Relaxed crystal structures

Sc6GeTe5 (C2/m), relaxed in r2SCAN+rVV10:
{"group": "C2/m", "cell": {"a": 7.13, "b": 12.337, "c": 7.11, "beta": 109.47}, "sites": [["Sc", "4i", 0.2224, 0, 0.7637], ["Sc", "8j", 0.2271, 0.1517, 0.2295], ["Ge", "2a", 0, 0, 0], ["Te", "2d", 0, 0.5, 0.5], ["Te", "4g", 0, 0.3352, 0], ["Te", "4h", 0, 0.175, 0.5]]}

CsHf10Te4 (P4/mmm), relaxed in r2SCAN+rVV10:
{"group": "P4/mmm", "cell": {"a": 5.289, "c": 14.817}, "sites": [["Cs", "1a", 0, 0, 0], ["Te", "4i", 0, 0.5, 0.1914], ["Hf", "2g", 0, 0, 0.2839], ["Hf", "2h", 0.5, 0.5, 0.2818], ["Hf", "4i", 0, 0.5, 0.3999], ["Hf", "1b", 0, 0, 0.5], ["Hf", "1d", 0.5, 0.5, 0.5]]}

CsHf20HTe8 (Pmm2), relaxed in r2SCAN+rVV10:
{"group": "Pmm2", "cell": {"a": 7.444, "b": 14.787, "c": 7.514}, "sites": [["Cs", "1a", 0, 0, 0], ["Hf", "1b", 0, 0.5, 0.002], ["Hf", "1b", 0, 0.5, 0.4936], ["Hf", "1d", 0.5, 0.5, 0.5108], ["Hf", "1d", 0.5, 0.5, 0.985], ["Hf", "2g", 0, 0.2807, 0.4973], ["Hf", "2g", 0, 0.2827, 0.9985], ["Hf", "2h", 0.5, 0.2809, 0.4992], ["Hf", "2h", 0.5, 0.2809, 0.9965], ["Hf", "4i", 0.245, 0.399, 0.7477], ["Hf", "4i", 0.2523, 0.399, 0.248], ["H", "1d", 0.5, 0.5, 0.2479], ["Te", "4i", 0.2497, 0.1905, 0.7475], ["Te", "4i", 0.2513, 0.1914, 0.2482]]}

CsHf20HTe8 (Pm), no spin, relaxed in r2SCAN+rVV10:
{"group": "Pm", "cell": {"a": 7.47, "b": 14.806, "c": 7.489, "beta": 90}, "sites": [["Cs", "1a", 0.0001, 0, -0.0008], ["Hf", "1b", 0.0007, 0.5, -0.0024], ["Hf", "1b", 0.0006, 0.5, 0.5025], ["Hf", "1b", 0.5024, 0.5, 0.5035], ["Hf", "1b", 0.5023, 0.5, 0.9966], ["Hf", "2c", -0.0008, 0.2802, 0.5018], ["Hf", "2c", -0.0008, 0.2821, -0.0019], ["Hf", "2c", 0.5, 0.2812, 0.4991], ["Hf", "2c", 0.4999, 0.2813, 0.0008], ["Hf", "2c", 0.252, 0.3993, 0.7498], ["Hf", "2c", 0.7508, 0.399, 0.7499], ["Hf", "2c", 0.2437, 0.3977, 0.2503], ["Hf", "2c", 0.7557, 0.3989, 0.2502], ["H", "1b", 0.4115, 0.5, 0.25], ["Te", "2c", 0.2517, 0.1908, 0.7496], ["Te", "2c", 0.7479, 0.1905, 0.7496], ["Te", "2c", 0.249, 0.1915, 0.2502], ["Te", "2c", 0.7496, 0.1909, 0.2502]]}

CsHf20HTe8 (Pm), relaxed in r2SCAN+rVV10:
{"group": "Pm", "cell": {"a": 7.47, "b": 14.801, "c": 7.49, "beta": 90}, "sites": [["Cs", "1a", 0, 0, -0.0004], ["Hf", "1b", 0.0007, 0.5, -0.0025], ["Hf", "1b", 0.0006, 0.5, 0.5025], ["Hf", "1b", 0.5025, 0.5, 0.5035], ["Hf", "1b", 0.5023, 0.5, 0.9965], ["Hf", "2c", -0.0007, 0.2801, 0.5018], ["Hf", "2c", -0.0007, 0.2821, -0.002], ["Hf", "2c", 0.5, 0.2811, 0.4991], ["Hf", "2c", 0.5, 0.2812, 0.0008], ["Hf", "2c", 0.2521, 0.3992, 0.7498], ["Hf", "2c", 0.7508, 0.3989, 0.7499], ["Hf", "2c", 0.2438, 0.3977, 0.2503], ["Hf", "2c", 0.7557, 0.3989, 0.2501], ["H", "1b", 0.4115, 0.5, 0.25], ["Te", "2c", 0.2516, 0.1907, 0.7496], ["Te", "2c", 0.748, 0.1904, 0.7496], ["Te", "2c", 0.249, 0.1915, 0.2502], ["Te", "2c", 0.7496, 0.1908, 0.2502]]}

KHf20HTe8 (Pm), relaxed in r2SCAN+rVV10:
{"group": "Pm", "cell": {"a": 7.47, "b": 13.912, "c": 7.487, "beta": 90}, "sites": [["K", "1a", 0.0002, 0, -0.0013], ["Hf", "1b", 0.0008, 0.5, -0.0026], ["Hf", "1b", 0.0007, 0.5, 0.5028], ["Hf", "1b", 0.5025, 0.5, 0.5034], ["Hf", "1b", 0.5023, 0.5, 0.9968], ["Hf", "2c", -0.0007, 0.2659, 0.5018], ["Hf", "2c", -0.0007, 0.269, -0.002], ["Hf", "2c", 0.5001, 0.2668, 0.499], ["Hf", "2c", 0.5, 0.2671, 0.0008], ["Hf", "2c", 0.2525, 0.3928, 0.7497], ["Hf", "2c", 0.7505, 0.3924, 0.7498], ["Hf", "2c", 0.2439, 0.3911, 0.2505], ["Hf", "2c", 0.7557, 0.3924, 0.2503], ["H", "1b", 0.4117, 0.5, 0.25], ["Te", "2c", 0.2517, 0.1707, 0.7497], ["Te", "2c", 0.748, 0.1704, 0.7497], ["Te", "2c", 0.2489, 0.1715, 0.2502], ["Te", "2c", 0.7499, 0.1708, 0.2501]]}

KHf20HTe8 (Pm), relaxed in r2SCAN:
{"group": "Pm", "cell": {"a": 7.5, "b": 14.35, "c": 7.518, "beta": 90}, "sites": [["K", "1a", -0.0004, 0, -0.0015], ["Hf", "1b", 0.0007, 0.5, -0.0026], ["Hf", "1b", 0.0006, 0.5, 0.5028], ["Hf", "1b", 0.5025, 0.5, 0.5032], ["Hf", "1b", 0.5024, 0.5, 0.997], ["Hf", "2c", -0.0007, 0.2726, 0.5018], ["Hf", "2c", -0.0007, 0.2749, -0.002], ["Hf", "2c", 0.5, 0.2732, 0.4991], ["Hf", "2c", 0.4999, 0.2737, 0.0009], ["Hf", "2c", 0.2524, 0.3958, 0.7498], ["Hf", "2c", 0.7505, 0.3955, 0.7499], ["Hf", "2c", 0.2437, 0.3942, 0.2504], ["Hf", "2c", 0.7559, 0.3954, 0.2503], ["H", "1b", 0.4106, 0.5, 0.2501], ["Te", "2c", 0.2511, 0.1802, 0.7502], ["Te", "2c", 0.7484, 0.1799, 0.7502], ["Te", "2c", 0.2484, 0.1809, 0.2498], ["Te", "2c", 0.7502, 0.1802, 0.2497]]}

KZr6C4Te4 (P2/m), relaxed in r2SCAN+rVV10:
{"group": "P2/m", "cell": {"a": 6.034, "b": 3.505, "c": 14.968, "beta": 97.25}, "sites": [["K", "1a", 0, 0, 0], ["Te", "2m", 0.4036, 0, 0.1855], ["Te", "2n", 0.8991, 0.5, 0.1872], ["Zr", "2m", 0.7797, 0, 0.3295], ["Zr", "2n", 0.2802, 0.5, 0.3292], ["C", "2m", 0.138, 0, 0.4069], ["C", "2n", 0.6375, 0.5, 0.407], ["Zr", "1g", 0.5, 0, 0.5], ["Zr", "1f", 0, 0.5, 0.5]]}

NaHf20Al5Te10 (P4/m), relaxed in r2SCAN+rVV10:
{"group": "P4/m", "cell": {"a": 8.09, "c": 13.371}, "sites": [["Na", "1a", 0, 0, 0], ["Te", "8l", 0.3, 0.0994, 0.1529], ["Te", "2h", 0.5, 0.5, 0.1519], ["Hf", "2g", 0, 0, 0.2618], ["Hf", "8l", 0.3997, 0.7993, 0.2578], ["Hf", "8l", 0.3018, 0.0996, 0.3857], ["Hf", "2h", 0.5, 0.5, 0.3852], ["Al", "1b", 0, 0, 0.5], ["Al", "4k", 0.3986, 0.7988, 0.5]]}

KHf20HTe8 (P1), relaxed in r2SCAN+rVV10:
{"group": "P1", "cell": {"a": 5.293, "b": 5.292, "c": 26.331, "alpha": 90.03, "beta": 95.8, "gamma": 89.98}, "sites": [["K", "1a", -0.0005, 0.0013, -0.0003], ["Te", "1a", 0.0423, 0.5005, 0.0941], ["Te", "1a", 0.546, -0.0035, 0.0938], ["Hf", "1a", 0.0735, 0.0011, 0.1466], ["Hf", "1a", 0.5675, 0.4959, 0.145], ["Hf", "1a", 0.0992, 0.502, 0.2109], ["Hf", "1a", 0.611, -0.0095, 0.2116], ["Hf", "1a", 0.1351, -0.0085, 0.2695], ["Hf", "1a", 0.6401, 0.4961, 0.2701], ["Hf", "1a", 0.1595, 0.5018, 0.3274], ["Hf", "1a", 0.669, -0.0088, 0.3263], ["Hf", "1a", 0.198, 0.0007, 0.394], ["Hf", "1a", 0.6941, 0.4968, 0.3938], ["Te", "1a", 0.2193, 0.5005, 0.4433], ["Te", "1a", 0.722, -0.0023, 0.4433], ["H", "1a", 0.2932, 0.338, 0.2691], ["Te", "1a", 0.9536, 0.5005, 0.9059], ["Te", "1a", 0.4533, 0.0003, 0.9059], ["Hf", "1a", 0.9269, 0.0003, 0.8533], ["Hf", "1a", 0.4278, 0.5002, 0.8547], ["Hf", "1a", 0.894, 0.5001, 0.7879], ["Hf", "1a", 0.394, 0.0002, 0.7879], ["Hf", "1a", 0.865, 0, 0.7304], ["Hf", "1a", 0.3651, 0.5001, 0.7306], ["Hf", "1a", 0.8368, 0.4999, 0.6744], ["Hf", "1a", 0.3368, 0, 0.6744], ["Hf", "1a", 0.8028, -0.0003, 0.6067], ["Hf", "1a", 0.3027, 0.4999, 0.6069], ["Te", "1a", 0.7777, 0.4995, 0.5573], ["Te", "1a", 0.278, -0.0002, 0.5573]]}

KHf20HTe8 (P1), relaxed in r2SCAN+rVV10:
{"group": "P1", "cell": {"a": 5.209, "b": 5.266, "c": 26.708, "alpha": 90.12, "beta": 95.58, "gamma": 89.6}, "sites": [["K", "1a", -0.0011, 0.0009, -0.0013], ["Te", "1a", 0.0406, 0.5013, 0.0916], ["Te", "1a", 0.5458, -0.0075, 0.0921], ["Hf", "1a", 0.0723, 0.0045, 0.1438], ["Hf", "1a", 0.5654, 0.4894, 0.1418], ["Hf", "1a", 0.0922, 0.5232, 0.2061], ["Hf", "1a", 0.6115, -0.0412, 0.2083], ["Hf", "1a", 0.129, 0.044, 0.2701], ["Hf", "1a", 0.6441, 0.4424, 0.271], ["Hf", "1a", 0.1584, 0.5579, 0.3324], ["Hf", "1a", 0.6695, -0.0659, 0.3305], ["Hf", "1a", 0.1961, 0.0565, 0.389], ["Hf", "1a", 0.6932, 0.4367, 0.3895], ["Hf", "1a", 0.2205, 0.5362, 0.4501], ["Hf", "1a", 0.7311, -0.0437, 0.4496], ["Hf", "1a", 0.2596, 0.0059, 0.5165], ["Hf", "1a", 0.758, 0.4899, 0.5164], ["Te", "1a", 0.2826, 0.5025, 0.5653], ["Te", "1a", 0.7835, -0.0061, 0.5651], ["H", "1a", 0.2687, 0.3949, 0.2689], ["Te", "1a", 0.9531, 0.5007, 0.9061], ["Te", "1a", 0.4529, 0.0009, 0.906], ["Hf", "1a", 0.9269, 0.0003, 0.8537], ["Hf", "1a", 0.4277, 0.5006, 0.8551], ["Hf", "1a", 0.8964, 0.4997, 0.7924], ["Hf", "1a", 0.3963, 0.0003, 0.7924], ["Hf", "1a", 0.8645, -0.0007, 0.7284], ["Hf", "1a", 0.3643, 0.4997, 0.7281], ["Te", "1a", 0.8399, 0.499, 0.6791], ["Te", "1a", 0.3399, -0.0007, 0.6791]]}
